Relaxed surfaces of SnKPd2 (R-3m)

Miller indices refer to the conventional cell with roughly a = 4.6 Å, c = 16.5 Å. A slab's termination, or an adsorbate's site, needn't be the most stable one. Unless it was free, the lattice is the bulk crystal's, which may come from another functional.

A (0001) slab (4 K, 8 Pd and 4 Sn atoms), relaxed in r2SCAN:
16
Lattice="4.574 0 0 0 7.9224 0 0 0 27.37" pbc="T T F"
K 0 0.183 8.156
Pd 2.287 6.661 10.299
Pd 0 2.624 10.428
Sn 0 5.295 10.609
Sn 2.287 1.338 10.873
Pd 2.287 4.004 11.023
Pd 0 7.9 11.245
K 0 2.735 13.71
K 2.287 6.508 13.66
Pd 2.287 1.343 16.125
Pd 0 5.239 16.347
Sn 0 7.905 16.497
Sn 2.287 3.948 16.761
Pd 2.287 6.619 16.942
Pd 0 2.582 17.071
K 2.287 1.137 19.214

A (0001) slab with H added as an adsorbate (1 H, 8 K, 16 Pd and 8 Sn atoms), relaxed in r2SCAN with the first 18 atoms held:
33
Lattice="4.574 7.9224 0 -4.574 7.9224 0 0 0 27.37" pbc="T T F"
K 0 0.183 6.906
K 0 8.106 6.906
Pd -2.287 6.661 9.049
Pd 2.287 6.661 9.049
Pd 0 2.624 9.178
Pd 0 10.546 9.178
Sn 0 5.295 9.359
Sn 0 13.217 9.359
Sn -2.287 9.26 9.623
Sn 2.287 9.26 9.623
Pd -2.287 4.004 9.773
Pd 2.287 4.004 9.773
Pd 0 7.9 9.995
Pd 0 15.822 9.995
K -2.287 6.508 12.41
K 2.287 6.508 12.41
K 0 2.735 12.46
K 0 10.657 12.46
Pd -2.31 9.288 14.895
Pd 2.312 9.288 14.896
Pd 0.001 5.217 15.066
Sn 0.001 7.917 15.241
Pd 0.001 13.184 15.235
Sn 0.001 0.031 15.305
Sn -2.266 3.948 15.567
Sn 2.268 3.948 15.566
Pd -2.275 6.633 15.663
Pd 2.277 6.633 15.662
Pd 0.001 10.513 15.787
Pd 0.001 2.598 16.21
H 0 2.327 17.867
K -2.259 9.003 18.057
K 2.258 9.001 18.057

A (0001) slab with CO added as an adsorbate (1 C, 8 K, 1 O, 16 Pd and 8 Sn atoms), relaxed in r2SCAN with the first 18 atoms held:
34
Lattice="4.574 7.9224 0 -4.574 7.9224 0 0 0 27.37" pbc="T T F"
K 0 0.183 6.906
K 0 8.106 6.906
Pd -2.287 6.661 9.049
Pd 2.287 6.661 9.049
Pd 0 2.624 9.178
Pd 0 10.546 9.178
Sn 0 5.295 9.359
Sn 0 13.217 9.359
Sn -2.287 9.26 9.623
Sn 2.287 9.26 9.623
Pd -2.287 4.004 9.773
Pd 2.287 4.004 9.773
Pd 0 7.9 9.995
Pd 0 15.822 9.995
K -2.287 6.508 12.41
K 2.287 6.508 12.41
K 0 2.735 12.46
K 0 10.657 12.46
Pd -2.352 9.297 14.953
Pd 2.352 9.297 14.953
Pd 0 5.172 15.132
Sn 0 7.91 15.169
Pd 0 13.172 15.266
Sn 0 15.833 15.282
Pd -2.259 6.618 15.605
Pd 2.259 6.618 15.605
Sn -2.277 11.864 15.567
Sn 2.277 11.864 15.567
Pd 0 10.477 15.779
Pd 0 2.591 16.393
K -2.157 8.753 18.057
K 2.157 8.753 18.057
C 0 2.728 18.261
O 0 2.839 19.426

A (0001) slab with CO added as an adsorbate (1 C, 8 K, 1 O, 16 Pd and 8 Sn atoms), relaxed in r2SCAN with the first 18 atoms held:
34
Lattice="4.574 7.9224 0 -4.574 7.9224 0 0 0 27.37" pbc="T T F"
K 0 0.183 6.906
K 0 8.106 6.906
Pd -2.287 6.661 9.049
Pd 2.287 6.661 9.049
Pd 0 2.624 9.178
Pd 0 10.546 9.178
Sn 0 5.295 9.359
Sn 0 13.217 9.359
Sn -2.287 9.26 9.623
Sn 2.287 9.26 9.623
Pd -2.287 4.004 9.773
Pd 2.287 4.004 9.773
Pd 0 7.9 9.995
Pd 0 15.822 9.995
K -2.287 6.508 12.41
K 2.287 6.508 12.41
K 0 2.735 12.46
K 0 10.657 12.46
Pd -2.307 9.308 14.958
Pd 2.307 9.308 14.958
Pd 0 13.213 15.093
Sn 0 15.835 15.145
Sn -2.238 11.912 15.444
Sn 2.238 11.912 15.444
Sn 0 7.948 15.46
Pd -2.237 6.627 15.619
Pd 2.237 6.627 15.619
Pd 0 10.55 15.932
Pd 0 2.608 15.962
Pd 0 5.238 16.566
C 0 3.628 17.693
K -2.351 9.125 18.101
K 2.351 9.125 18.101
O 0 3.28 18.836

A (0001) slab (8 K, 16 Pd and 8 Sn atoms), relaxed in r2SCAN with the first 18 atoms held:
32
Lattice="4.574 7.9224 0 -4.574 7.9224 0 0 0 27.37" pbc="T T F"
K 0 0.183 6.906
K 0 8.106 6.906
Pd -2.287 6.661 9.049
Pd 2.287 6.661 9.049
Pd 0 2.624 9.178
Pd 0 10.546 9.178
Sn 0 5.295 9.359
Sn 0 13.217 9.359
Sn -2.287 9.26 9.623
Sn 2.287 9.26 9.623
Pd -2.287 4.004 9.773
Pd 2.287 4.004 9.773
Pd 0 7.9 9.995
Pd 0 15.822 9.995
K -2.287 6.508 12.41
K 2.287 6.508 12.41
K 0 2.735 12.46
K 0 10.657 12.46
Pd -2.288 9.264 14.891
Pd 2.287 9.264 14.89
Pd 0 5.239 15.111
Pd 0 13.162 15.118
Sn 0 7.91 15.255
Sn -0.001 15.833 15.256
Sn -2.288 11.867 15.547
Sn 2.287 11.866 15.546
Pd -2.287 6.619 15.709
Pd 2.286 6.62 15.71
Pd 0 2.584 15.851
Pd 0 10.506 15.85
K -2.286 9.051 17.997
K 2.287 9.053 17.997
